Relaxed crystal structures

Mn7VO12 (C2/c), relaxed in r2SCAN+U:
{"group": "I2/a", "cell": {"a": 9.38, "b": 9.493, "c": 9.521, "beta": 89.95}, "sites": [["Mn", "4a", 0, 0, 0], ["V", "4b", 0, 0.5, 0], ["Mn", "8f", 0.2836, -0.0046, 0.2513], ["Mn", "4e", 0.25, 0.2863, 0], ["Mn", "4e", 0.25, 0.7857, 0], ["Mn", "8f", 0.0019, 0.2505, 0.2846], ["O", "8f", 0.1334, 0.1487, 0.9114], ["O", "8f", 0.1417, 0.9194, 0.1215], ["O", "8f", 0.9131, 0.1324, 0.1485], ["O", "8f", 0.8707, 0.353, 0.9156], ["O", "8f", 0.8555, 0.5825, 0.1286], ["O", "8f", 0.0789, 0.3789, 0.1441]]}

MnO2 (Fd-3m), relaxed in B3LYP:
{"group": "Fd-3m", "origin": 2, "cell": {"a": 8.098}, "sites": [["Mn", "16d", 0.5, 0.5, 0.5], ["O", "32e", 0.2654, 0.2654, 0.2654]]}

Mn2VO6 (P42/mnm), relaxed in B3LYP:
{"group": "P4_2/mnm", "cell": {"a": 4.447, "c": 8.668}, "sites": [["V", "2a", 0, 0, 0], ["Mn", "4e", 0, 0, 0.3322], ["O", "4f", 0.3056, 0.3056, 0], ["O", "8j", 0.3032, 0.3032, 0.3311]]}

Mn2VO6 (P-421m), relaxed in r2SCAN+U:
{"group": "P-42_1m", "cell": {"a": 4.425, "c": 8.709}, "sites": [["V", "2c", 0, 0.5, 0.0868], ["Mn", "2c", 0, 0.5, 0.419], ["Mn", "2c", 0, 0.5, 0.7478], ["O", "4e", 0.304, 0.804, 0.0854], ["O", "4e", 0.3051, 0.8051, 0.4171], ["O", "4e", 0.3055, 0.8055, 0.7477]]}

Mn2VO6 (Pbcn), relaxed in r2SCAN+U:
{"group": "Pbcn", "cell": {"a": 13.214, "b": 5.413, "c": 4.818}, "sites": [["V", "4c", 0, 0.167, 0.25], ["Mn", "8d", 0.3316, 0.1547, 0.2489], ["O", "8d", 0.0874, 0.375, 0.4078], ["O", "8d", 0.4252, 0.3829, 0.4275], ["O", "8d", 0.7565, 0.3907, 0.4229]]}
